Relaxed structures from a DFT study of an interstitial O2 molecule in amorphous In-Ga-Zn oxide (In:Ga:Zn = 3:1:1)

They can include metastable forms and reference structures, such as a clean host or a free molecule. Learned potentials proposed many of the starting structures, and made any amorphous part.

A periodic cell (Ga14In42O100Zn14, net moment 2 μB), relaxed in r2SCAN:
170
Lattice="12.9138 0 0 0 12.9138 0 0 0 12.9138" pbc="T T T"
In 5.011 7.305 0.032
In 4.841 10.621 0.126
O 3.785 12.466 0.262
Ga 5.135 0.818 0.436
O 11.32 1.803 0.413
O 4.071 2.44 0.431
Ga 9.437 1.437 0.502
O 8.728 9.675 0.515
O 1.109 5.899 0.648
O 11.681 8.368 0.716
In 2.003 2.47 0.755
Zn 2.393 9.032 0.97
In 0.027 12.749 1.03
O 11.305 4.845 1.078
O 5.983 5.167 1.193
O 8.589 6.043 1.16
O 6.471 11.754 1.156
Ga 2.804 5.818 1.311
O 1.106 10.838 1.261
O 6.239 8.342 1.511
O 3.665 7.348 1.717
O 11.361 11.246 1.708
O 6.139 1.528 1.765
Ga 11.819 3.047 1.75
In 12.446 6.642 1.793
Ga 12.578 9.686 1.766
O 1.825 0.663 2.038
O 3.833 10.129 1.962
In 5.189 3.454 2.117
O 8.99 1.119 2.237
O 0.68 3.199 2.152
O 3.164 4.295 2.239
O 1.079 8.311 2.166
In 7.483 10.039 2.179
In 2.799 11.819 2.448
Ga 7.344 0.224 2.458
In 7.081 6.559 2.605
O 12.088 0.703 2.813
In 9.779 5.005 2.859
In 4.677 8.589 3.138
O 8.386 11.643 3.116
In 10.32 12.515 3.232
O 10.83 3.269 3.266
O 8.35 8.421 3.364
O 11.033 6.609 3.533
O 12.064 9.265 3.501
O 7.912 4.974 3.657
O 0.828 6.069 3.671
In 1.896 4.116 3.926
Ga 1.449 7.841 3.924
In 0.871 0.828 3.97
O 6.053 9.996 3.981
O 5.307 3.297 4.115
O 5.821 7.111 4.12
In 10.246 8.612 4.196
O 1.243 11.567 4.185
O 3.93 12.468 4.222
O 6.73 0.626 4.255
O 3.187 7.943 4.459
Zn 4.456 1.606 4.622
O 2.44 2.11 4.563
O 10.771 10.948 4.766
Ga 12.683 10.437 4.919
O 10.021 0.799 5.011
Zn 6.799 4.215 5.032
In 5.954 11.798 5.021
Zn 8.229 1.417 5.147
In 12.191 5.686 5.198
In 11.244 2.547 5.295
O 0.226 3.774 5.28
In 7.322 8.834 5.324
O 0.691 8.729 5.355
O 10.454 4.59 5.597
In 4.367 6.603 5.605
O 2.974 4.856 5.676
In 2.647 11.54 5.828
O 12.861 1.196 5.886
O 9.245 8.258 6.003
O 8.087 3.119 6.123
O 7.663 10.936 6.159
Zn 1.397 2.467 6.293
In 9.735 11.802 6.344
O 5.75 5.212 6.408
O 5.061 1.866 6.495
O 5.828 8.06 6.608
O 0.048 11.061 6.628
O 0.343 6.487 6.792
O 2.816 9.762 6.797
O 4.786 11.686 6.764
Ga 1.617 8.33 6.939
In 4.329 3.83 7.144
O 8.314 0.452 7.233
Ga 9.517 4.32 7.165
Zn 1.848 5.3 7.295
O 3.056 7.117 7.301
O 2.126 12.812 7.359
In 6.953 2.133 7.616
O 2.679 2.521 7.648
O 10.678 2.765 7.618
Zn 6.791 6.584 7.62
In 4.679 9.573 7.577
In 0.044 0.013 7.757
O 10.85 12.909 7.769
In 3.935 0.687 7.923
Zn 9.433 8.675 7.945
O 10.28 10.366 7.902
O 8.222 5.312 7.973
Zn 12.257 9.931 8.083
In 7.11 11.807 8.165
Ga 9.741 1.313 8.48
O 10.837 5.151 8.54
O 0.67 8.588 8.513
O 3.257 4.849 8.746
O 6.329 10.03 8.671
O 5.889 0.549 8.769
O 5.692 3.347 8.774
O 0.561 4.523 8.832
In 12.534 6.6 8.8
Ga 11.855 3.568 8.993
O 8.03 7.836 8.992
Ga 3.734 6.688 9.066
O 8.37 2.358 9.185
O 10.894 7.845 9.195
O 0.119 1.879 9.304
O 5.593 6.48 9.295
O 4.142 8.652 9.449
O 3.958 11.44 9.353
O 12.531 11.485 9.388
In 2.017 3.022 9.567
In 9.335 6.294 9.615
In 10.37 11.624 9.676
Zn 6.516 4.817 9.771
O 8.301 11.802 9.878
O 3.462 1.406 10.144
In 6.342 8.533 10.107
O 10.388 0.83 10.234
O 2.259 7.013 10.176
O 4.642 11.66 10.332
In 5.582 1.923 10.368
In 2.388 9.109 10.53
Zn 9.2 3.053 10.752
O 11.215 3.482 10.821
O 8.239 4.869 10.763
O 12.491 6.249 11.011
O 2.093 11.291 10.951
O 10.527 10.045 11.107
Ga 0.284 11.074 11.064
In 12.094 1.433 11.251
In 11.57 8.219 11.351
O 0.471 9.263 11.421
Zn 2.65 0.142 11.495
O 5.863 3.739 11.458
In 1.518 5.705 11.522
O 2.113 3.687 11.599
O 9.981 6.81 11.669
O 6.292 10.123 11.66
O 6.141 0.61 11.829
O 6.753 7.228 11.813
In 7.435 11.872 11.757
Zn 4.076 3.98 11.989
Zn 11.147 5.115 12.019
O 12.1 12.178 12.074
O 1.068 1.119 12.329
O 3.617 8.961 12.352
O 3.614 5.778 12.488
O 8.689 2.901 12.644
In 7.472 4.624 12.704
O 9.109 12.662 12.702
In 8.544 7.752 12.825
In 10.304 10.967 12.904

A periodic cell (Ga14In42O100Zn14, net moment 2 μB), relaxed in HSE06:
170
Lattice="12.9138 0 0 0 12.9138 0 0 0 12.9138" pbc="T T T"
In 4.998 7.354 0.035
In 4.89 10.65 0.177
O 3.809 12.471 0.245
Ga 5.131 0.835 0.436
O 11.3 1.806 0.394
Ga 9.43 1.408 0.482
O 4.047 2.446 0.456
O 1.135 5.912 0.642
O 8.78 9.596 0.573
In 1.991 2.429 0.748
O 11.714 8.34 0.711
Zn 2.404 9.056 1.022
In 0.033 12.707 1.026
O 11.321 4.848 1.066
O 8.569 6.018 1.148
O 6.007 5.107 1.211
O 6.471 11.735 1.237
Ga 2.823 5.83 1.319
O 1.102 10.813 1.297
O 6.245 8.33 1.529
Ga 11.824 3.038 1.729
O 3.644 7.388 1.706
O 11.357 11.232 1.686
O 6.135 1.522 1.765
In 12.471 6.628 1.782
Ga 12.555 9.666 1.785
O 1.821 0.627 2.034
O 3.852 10.149 1.998
O 0.689 3.192 2.116
In 5.179 3.438 2.137
O 8.983 1.075 2.206
O 1.058 8.311 2.198
In 7.513 10.014 2.194
O 3.183 4.332 2.276
Ga 7.34 0.186 2.457
In 2.78 11.798 2.496
In 7.071 6.533 2.608
O 12.094 0.69 2.784
In 9.78 4.99 2.81
O 8.419 11.613 3.117
O 10.836 3.274 3.242
In 4.685 8.576 3.151
In 10.326 12.518 3.235
O 8.331 8.391 3.407
O 11.043 6.564 3.52
O 12.004 9.273 3.522
O 7.954 5.003 3.678
O 0.831 6.06 3.671
In 1.906 4.114 3.924
Ga 1.449 7.828 3.939
In 0.855 0.826 3.957
O 5.725 7.004 4.047
O 6.066 9.967 4.005
O 5.331 3.273 4.117
O 6.731 0.582 4.249
In 10.244 8.501 4.179
O 1.237 11.577 4.196
O 3.905 12.447 4.259
O 2.429 2.1 4.538
O 3.182 7.953 4.467
Zn 4.445 1.613 4.646
O 10.837 11.054 4.786
Ga 12.671 10.451 4.928
O 10.006 0.835 4.991
Zn 6.805 4.229 5.031
In 5.923 11.78 5.004
Zn 8.204 1.408 5.169
O 0.229 3.745 5.232
In 12.201 5.639 5.18
In 11.237 2.541 5.279
O 0.689 8.736 5.351
In 7.377 8.902 5.361
O 10.48 4.555 5.622
In 4.356 6.59 5.59
O 2.971 4.851 5.678
O 12.857 1.194 5.874
In 2.617 11.544 5.854
O 9.282 8.283 6.004
O 8.069 3.121 6.141
O 7.685 10.957 6.151
Zn 1.406 2.452 6.273
In 9.742 11.819 6.343
O 5.734 5.219 6.413
O 5.052 1.894 6.515
O 5.858 8.072 6.558
O 0.117 11.064 6.634
O 0.315 6.449 6.771
O 2.835 9.774 6.798
O 4.825 11.68 6.774
Ga 1.628 8.352 6.929
O 8.302 0.468 7.222
In 4.325 3.855 7.167
Ga 9.523 4.312 7.179
Zn 1.845 5.318 7.293
O 3.062 7.136 7.292
O 2.132 12.853 7.35
In 6.952 2.154 7.638
O 10.671 2.764 7.649
Zn 6.783 6.583 7.616
In 4.697 9.555 7.554
In 0.039 0.013 7.743
O 2.667 2.554 7.653
O 10.851 0.004 7.753
In 3.928 0.731 7.918
O 10.306 10.374 7.891
O 8.236 5.328 7.968
Zn 9.459 8.68 7.963
Zn 12.283 9.941 8.074
In 7.076 11.829 8.117
Ga 9.739 1.306 8.489
O 0.636 8.541 8.469
O 10.821 5.147 8.566
O 3.246 4.881 8.743
O 6.328 10.047 8.657
O 5.874 0.566 8.769
O 5.686 3.358 8.785
O 0.546 4.524 8.832
In 12.497 6.59 8.767
Ga 11.848 3.565 9.008
O 8.03 7.853 9.001
Ga 3.734 6.716 9.064
O 8.368 2.343 9.198
O 10.878 7.829 9.207
O 0.117 1.885 9.324
O 5.589 6.504 9.284
O 3.938 11.467 9.323
O 4.149 8.687 9.443
O 12.533 11.498 9.377
In 1.996 3.035 9.566
In 9.313 6.298 9.618
In 10.377 11.612 9.66
Zn 6.477 4.84 9.806
O 8.307 11.818 9.802
O 3.45 1.416 10.135
In 6.35 8.573 10.104
O 10.403 0.797 10.224
O 2.323 7.049 10.239
O 4.617 11.637 10.286
In 5.549 1.932 10.364
In 2.432 9.13 10.592
Zn 9.189 3.083 10.746
O 11.201 3.473 10.824
O 8.21 4.891 10.79
O 12.508 6.258 10.994
Ga 0.276 11.067 11.048
O 2.084 11.282 10.954
O 10.538 10.056 11.109
In 12.084 1.417 11.251
In 11.573 8.217 11.342
O 0.467 9.259 11.375
Zn 2.644 0.131 11.499
O 5.843 3.724 11.463
In 1.527 5.724 11.521
O 2.115 3.713 11.58
O 9.984 6.816 11.661
O 6.318 10.185 11.673
In 7.433 11.927 11.651
O 6.132 0.628 11.823
O 6.722 7.3 11.808
Zn 4.065 3.992 12.02
Zn 11.166 5.125 12.002
O 12.112 12.17 12.077
O 1.06 1.114 12.326
O 3.65 9.013 12.387
O 3.644 5.794 12.514
O 8.67 2.868 12.631
In 7.458 4.563 12.722
O 9.086 12.634 12.668
In 8.53 7.715 12.812
In 10.275 10.949 12.907

A periodic cell (Ga14In42O100Zn14, charge -1, net moment 1 μB), relaxed in r2SCAN:
170
Lattice="12.9138 0 0 0 12.9138 0 0 0 12.9138" pbc="T T T"
In 10.267 11.111 0.015
O 8.518 9.868 0.299
O 3.768 12.564 0.326
Ga 5.269 0.72 0.472
O 11.199 1.86 0.484
O 4.114 2.42 0.452
Ga 9.336 1.516 0.553
O 1.209 5.859 0.695
O 11.652 8.41 0.718
In 2.072 2.604 0.91
Zn 2.318 9.13 0.963
In 0.133 12.716 1.023
O 11.259 5.036 1.082
O 8.542 6.124 1.058
O 6 5.087 1.22
O 6.475 11.928 1.215
Ga 2.963 5.854 1.255
O 1.063 10.807 1.265
O 6.277 8.332 1.498
O 6.321 1.624 1.647
O 3.687 7.452 1.615
O 11.371 11.324 1.716
In 12.483 6.625 1.782
Ga 12.535 9.698 1.792
O 3.754 10.073 1.952
O 1.858 0.636 2.095
Ga 11.845 2.612 2.067
In 5.23 3.395 2.116
In 7.367 10.094 2.134
O 3.175 4.301 2.219
O 1.015 8.281 2.162
O 0.655 3.201 2.277
In 3.052 11.894 2.309
Ga 7.396 0.206 2.42
O 9.011 1.229 2.364
In 7.042 6.546 2.536
In 9.826 5.038 2.698
O 12.12 0.797 2.8
O 8.468 11.615 3.035
In 4.656 8.627 3.113
O 8.336 8.476 3.291
In 10.357 12.512 3.285
O 10.838 3.33 3.389
O 11.967 9.323 3.51
O 7.976 4.99 3.577
O 11.015 6.603 3.584
O 0.774 6.009 3.691
In 1.873 4.11 3.948
Ga 1.446 7.761 3.88
In 0.946 0.736 4.013
O 6.036 10.062 3.985
O 5.355 3.265 4.121
O 5.873 7.179 4.118
O 6.789 0.628 4.188
In 10.204 8.541 4.157
O 3.997 12.501 4.171
O 3.195 7.718 4.323
O 1.185 11.528 4.268
Zn 4.456 1.598 4.625
O 2.466 2.102 4.562
Zn 8.334 1.689 4.673
O 10.827 11.085 4.834
Zn 6.88 4.231 4.979
Ga 12.664 10.39 4.962
O 10.015 0.858 5.053
In 6.022 11.862 5.088
In 12.148 5.66 5.242
O 0.672 8.653 5.278
In 7.278 8.832 5.253
In 11.303 2.575 5.437
O 0.275 3.771 5.401
In 4.396 6.548 5.568
O 3.031 4.773 5.658
In 2.757 11.468 5.718
O 10.459 4.572 5.79
O 12.892 1.121 5.864
O 8.091 3.053 6.027
O 9.199 8.33 5.975
O 7.646 11.011 6.242
Zn 1.445 2.365 6.324
O 5.783 5.158 6.35
O 2.93 9.573 6.448
In 9.725 11.902 6.386
O 5.107 1.716 6.49
O 5.857 8.06 6.622
O 12.874 10.772 6.745
O 4.724 11.644 6.733
O 0.366 6.499 6.8
Ga 1.632 8.259 6.834
In 4.405 3.697 7.083
Zn 1.872 5.244 7.223
O 3.076 7.026 7.241
O 2.139 12.769 7.207
Ga 9.563 4.243 7.401
In 7.056 2 7.526
Zn 6.789 6.541 7.517
O 8.478 0.395 7.576
In 4.627 9.558 7.571
In 0.113 12.672 7.65
O 2.743 2.406 7.665
O 11.007 2.771 7.652
O 10.996 0.014 7.798
O 8.302 5.473 7.931
Zn 9.372 8.763 7.886
In 3.972 0.511 7.973
O 10.102 10.495 7.99
Zn 12.12 9.748 8.263
In 7.243 11.733 8.382
Ga 9.945 1.395 8.463
O 0.853 8.586 8.491
O 5.842 3.242 8.708
O 3.374 4.734 8.663
O 10.875 5.184 8.694
O 5.969 0.494 8.785
O 8.727 2.819 8.811
O 0.642 4.577 8.821
In 12.637 6.596 8.845
O 6.181 10.083 8.755
Ga 3.804 6.552 8.984
Ga 11.982 3.598 9.103
O 8.115 7.979 9.089
O 11.102 8.046 9.083
O 2.92 10.769 9.082
O 5.675 6.391 9.207
O 4.159 8.45 9.393
O 12.568 11.434 9.42
O 0.2 2.01 9.56
In 2.108 3.088 9.554
In 9.356 6.392 9.608
O 3.846 11.568 9.6
Zn 6.602 4.748 9.678
In 10.361 11.697 9.746
O 2.201 6.773 9.995
In 6.304 8.479 10.042
O 3.494 1.472 10.154
In 2.204 8.856 10.194
O 8.292 11.602 10.173
O 10.326 0.924 10.258
In 5.591 1.873 10.367
Zn 9.23 3.146 10.695
O 8.257 4.94 10.75
O 11.222 3.569 10.902
O 12.527 6.328 11.071
Ga 0.315 11.153 11.118
O 10.645 10.143 11.186
O 0.517 9.332 11.335
In 12.04 1.554 11.373
O 5.894 3.701 11.395
In 11.605 8.297 11.4
O 2.033 11.67 11.436
Zn 2.5 0.592 11.556
O 2.221 3.716 11.617
In 1.558 5.699 11.579
O 9.968 6.954 11.607
O 5.992 0.391 11.731
O 5.871 10.071 11.687
O 6.69 7.292 11.781
In 4.021 10.961 11.887
Zn 4.158 4.041 12.034
In 7.31 11.627 12.02
Zn 11.136 5.208 12.063
O 3.272 8.982 12.148
O 12.095 12.301 12.079
O 3.721 5.893 12.422
O 0.972 1.347 12.537
O 8.612 2.909 12.558
In 7.427 4.664 12.661
In 4.931 7.744 12.818
In 8.478 7.846 12.768
O 8.995 12.735 12.81

A periodic cell (Ga14In42O100Zn14, charge -1, net moment 1 μB), relaxed in HSE06:
170
Lattice="12.9138 0 0 0 12.9138 0 0 0 12.9138" pbc="T T T"
In 10.25 11.109 0.011
O 8.528 9.824 0.274
Ga 5.252 0.776 0.424
O 3.838 12.528 0.367
Ga 9.323 1.514 0.544
O 11.167 1.897 0.5
O 4.093 2.413 0.468
O 1.198 5.839 0.701
O 11.652 8.379 0.723
In 2.066 2.568 0.953
O 8.498 6.112 0.978
Zn 2.274 9.167 0.987
In 0.158 12.659 1.027
O 11.231 5.088 1.105
O 6.002 5.027 1.201
O 0.989 10.746 1.239
O 6.521 11.864 1.198
Ga 2.936 5.837 1.284
O 6.213 8.335 1.509
O 6.309 1.594 1.637
O 3.639 7.448 1.625
O 11.336 11.302 1.712
In 12.492 6.617 1.79
Ga 12.478 9.67 1.818
O 1.864 0.581 2.106
Ga 11.844 2.558 2.1
In 5.218 3.366 2.11
O 3.663 10.059 2.068
In 7.396 10.056 2.105
O 3.159 4.279 2.231
O 0.974 8.261 2.2
O 8.991 1.196 2.349
O 0.647 3.167 2.294
In 3.18 11.948 2.321
Ga 7.392 0.152 2.394
In 7.025 6.513 2.45
In 9.841 5.016 2.712
O 12.129 0.752 2.779
O 8.486 11.567 3.029
In 4.64 8.604 3.103
O 8.338 8.378 3.209
In 10.358 12.488 3.293
O 10.841 3.312 3.402
O 7.984 5.015 3.539
O 11.884 9.324 3.545
O 11.014 6.56 3.633
O 0.78 5.975 3.703
Ga 1.456 7.724 3.89
In 0.934 0.686 4.015
In 1.862 4.069 3.96
O 6.07 10.001 4.011
O 6.773 0.568 4.146
O 5.335 3.24 4.093
O 5.863 7.107 4.07
In 10.166 8.454 4.148
O 4.032 12.486 4.181
O 3.208 7.686 4.326
O 1.173 11.508 4.319
O 2.451 2.061 4.549
Zn 4.469 1.57 4.634
Zn 8.314 1.662 4.604
Zn 6.866 4.212 4.925
O 10.906 11.202 4.882
O 10.003 0.88 5.047
Ga 12.651 10.37 4.981
In 7.194 8.569 5.104
In 6.091 11.811 5.104
In 12.161 5.615 5.256
O 0.692 8.637 5.267
O 0.275 3.739 5.404
In 11.301 2.556 5.476
In 4.362 6.507 5.568
O 3.022 4.745 5.661
In 2.788 11.447 5.693
O 10.479 4.532 5.84
O 12.883 1.085 5.85
O 8.014 3.005 5.935
O 9.091 8.387 5.927
Zn 1.446 2.308 6.317
O 5.763 5.129 6.322
O 7.703 11.22 6.326
In 9.736 11.975 6.405
O 5.101 1.73 6.5
O 2.947 9.572 6.462
O 5.829 7.992 6.588
O 4.729 11.631 6.702
O 0.334 6.485 6.803
Ga 1.631 8.281 6.839
O 12.872 10.659 6.782
In 4.401 3.68 7.087
Zn 1.866 5.257 7.218
O 3.056 7.013 7.237
O 2.138 12.761 7.158
In 7.091 2.037 7.508
Ga 9.658 4.321 7.498
Zn 6.751 6.444 7.5
In 4.672 9.55 7.526
In 0.116 12.566 7.587
O 8.529 0.499 7.686
O 2.735 2.404 7.671
O 11.135 2.778 7.706
O 11.032 0.028 7.808
Zn 9.119 8.917 7.829
In 3.966 0.507 7.931
O 8.425 5.65 7.855
O 10.091 10.513 7.989
Zn 12.074 9.693 8.313
In 7.257 11.797 8.402
Ga 10.012 1.451 8.48
O 0.879 8.536 8.512
O 6.275 10.06 8.629
O 8.819 2.955 8.744
O 5.891 3.257 8.703
O 3.408 4.739 8.654
O 5.947 0.509 8.762
O 10.905 5.204 8.759
O 0.675 4.622 8.853
In 12.645 6.606 8.856
Ga 3.818 6.572 8.969
O 2.812 10.803 9.101
Ga 12.041 3.614 9.169
O 5.68 6.416 9.19
O 11.152 8.047 9.161
O 8.157 8.092 9.231
O 4.169 8.5 9.353
O 12.57 11.431 9.418
In 2.141 3.132 9.55
In 9.38 6.483 9.598
O 3.765 11.567 9.551
O 0.255 2.083 9.691
Zn 6.543 4.78 9.749
In 10.37 11.722 9.736
In 6.286 8.566 10.042
O 3.497 1.495 10.135
O 2.309 6.781 10.075
In 2.22 8.847 10.197
O 8.308 11.627 10.178
O 10.356 0.95 10.26
In 5.577 1.884 10.328
Zn 9.256 3.237 10.669
O 8.235 5.002 10.741
O 11.227 3.599 10.94
O 12.568 6.346 11.091
Ga 0.3 11.159 11.122
O 10.71 10.186 11.193
O 0.545 9.346 11.325
Zn 2.384 0.658 11.445
In 12.027 1.58 11.423
O 5.877 3.692 11.393
In 11.632 8.313 11.407
O 2.016 11.721 11.465
O 2.24 3.725 11.612
In 1.569 5.689 11.593
O 9.996 6.968 11.6
O 5.854 10.192 11.581
O 6.011 0.447 11.716
O 6.621 7.386 11.772
In 3.997 11.004 11.854
In 7.304 11.67 12.006
Zn 4.152 4.04 12.062
Zn 11.151 5.252 12.078
O 12.108 12.329 12.092
O 3.289 9.029 12.168
O 8.598 2.888 12.516
O 3.722 5.881 12.471
O 0.96 1.36 12.58
In 7.436 4.618 12.654
In 8.462 7.825 12.692
In 4.873 7.728 12.828
O 8.996 12.733 12.801

A periodic cell (Ga14In42O98Zn14), relaxed in r2SCAN:
168
Lattice="12.9138 0 0 0 12.9138 0 0 0 12.9138" pbc="T T T"
O 8.537 9.866 0.319
O 3.715 12.586 0.275
O 11.315 1.765 0.435
O 4.108 2.417 0.429
Ga 5.267 0.711 0.482
Ga 9.414 1.463 0.486
O 1.154 5.967 0.641
O 11.658 8.466 0.703
In 2.06 2.482 0.816
Zn 2.34 8.904 0.938
In 0.064 12.764 1.015
O 11.27 5.019 1.071
O 8.551 6.13 1.085
O 5.982 5.186 1.187
O 1.097 10.864 1.232
O 6.466 11.986 1.175
Ga 2.86 5.801 1.266
O 6.263 8.333 1.471
O 6.271 1.654 1.684
O 3.666 7.358 1.683
O 3.808 10.119 1.707
O 11.367 11.355 1.706
In 12.442 6.678 1.766
Ga 12.567 9.746 1.771
Ga 11.853 2.657 2.009
O 1.811 0.65 2.067
In 5.217 3.455 2.087
In 7.362 10.139 2.097
O 0.674 3.22 2.16
O 3.163 4.277 2.207
O 1.018 8.338 2.182
O 9.047 1.178 2.265
Ga 7.387 0.271 2.431
In 2.871 11.813 2.371
In 7.08 6.595 2.576
In 9.821 5.047 2.689
O 12.097 0.84 2.825
In 4.666 8.673 3.037
O 8.407 11.651 3.07
O 10.837 3.339 3.338
O 8.328 8.521 3.283
In 10.314 12.544 3.256
O 11.026 6.649 3.54
O 11.999 9.36 3.492
O 7.984 5.029 3.61
O 0.828 6.085 3.674
In 1.875 4.136 3.899
Ga 1.453 7.85 3.915
O 6.006 10.091 3.922
In 0.921 0.798 4.008
O 5.346 3.324 4.099
O 5.839 7.224 4.091
In 10.208 8.61 4.145
O 6.745 0.66 4.218
O 1.217 11.566 4.183
O 3.92 12.483 4.173
O 3.199 8.003 4.392
O 2.455 2.136 4.548
Zn 4.459 1.64 4.592
O 10.784 11.064 4.798
Ga 12.654 10.461 4.937
O 10.005 0.868 5.032
Zn 8.244 1.571 4.973
Zn 6.855 4.273 4.988
In 5.947 11.863 5.049
In 12.18 5.73 5.188
In 7.282 8.891 5.248
O 0.238 3.817 5.311
O 0.644 8.721 5.327
In 11.249 2.599 5.377
In 4.381 6.648 5.545
O 3.006 4.868 5.61
O 10.486 4.631 5.69
In 2.627 11.542 5.815
O 12.878 1.211 5.891
O 9.204 8.326 5.958
O 8.092 3.139 6.116
O 7.613 10.975 6.198
Zn 1.404 2.504 6.279
O 5.772 5.258 6.349
In 9.734 11.879 6.378
O 5.096 1.818 6.462
O 5.825 8.128 6.596
O 0.052 11.051 6.65
O 2.774 9.741 6.745
O 4.689 11.697 6.733
O 0.349 6.528 6.805
Ga 1.588 8.303 6.896
In 4.379 3.807 7.051
Ga 9.536 4.367 7.235
Zn 1.859 5.298 7.218
O 3.053 7.104 7.226
O 8.378 0.418 7.372
O 2.138 12.766 7.407
In 4.626 9.612 7.547
In 6.987 2.079 7.585
O 2.715 2.493 7.595
Zn 6.792 6.637 7.577
O 10.682 2.789 7.667
In 0.078 0.024 7.778
O 10.905 0.028 7.815
In 3.956 0.658 7.923
Zn 9.439 8.726 7.893
O 10.282 10.422 7.929
O 8.21 5.361 7.992
Zn 12.262 9.955 8.126
In 7.181 11.781 8.29
Ga 9.765 1.33 8.539
O 0.737 8.629 8.534
O 3.294 4.807 8.629
O 10.823 5.177 8.612
O 5.727 3.322 8.714
O 5.895 0.502 8.764
O 0.563 4.53 8.792
In 12.556 6.585 8.826
O 6.132 10.154 8.777
O 8.01 7.929 8.949
Ga 11.87 3.582 9.025
Ga 3.748 6.626 8.976
O 10.944 7.906 9.144
O 8.37 2.385 9.213
O 5.6 6.476 9.246
O 0.146 1.906 9.33
O 4.066 8.601 9.375
O 12.642 11.5 9.425
In 2.062 3.062 9.504
In 9.321 6.394 9.618
Zn 6.564 4.801 9.691
In 10.405 11.646 9.726
O 2.176 6.833 10.004
O 8.312 11.659 10.028
O 3.505 1.442 10.08
In 6.269 8.556 10.066
O 10.406 0.834 10.278
In 2.214 8.915 10.275
In 5.652 1.907 10.35
Zn 9.213 3.131 10.758
O 8.251 4.932 10.756
O 11.234 3.513 10.852
O 12.495 6.302 11.037
O 2.36 11.325 11.035
O 10.552 10.081 11.137
Ga 0.471 11.146 11.086
In 12.118 1.48 11.276
O 5.894 3.737 11.41
In 11.583 8.28 11.358
O 0.508 9.325 11.385
Zn 2.68 0.336 11.461
In 1.525 5.678 11.531
O 2.153 3.683 11.552
O 9.955 6.927 11.641
O 5.951 10.161 11.643
O 6.061 0.493 11.756
O 6.722 7.306 11.751
In 7.354 11.722 11.904
Zn 4.11 3.951 11.985
Zn 11.129 5.178 12.048
O 12.191 12.196 12.049
O 3.36 8.756 12.19
O 1.088 1.179 12.354
O 3.653 5.775 12.447
In 4.138 10.707 12.399
O 8.714 2.963 12.653
In 7.451 4.662 12.681
O 9.069 12.698 12.709
In 8.488 7.854 12.788
In 4.985 7.403 12.886
In 10.303 11.043 12.902
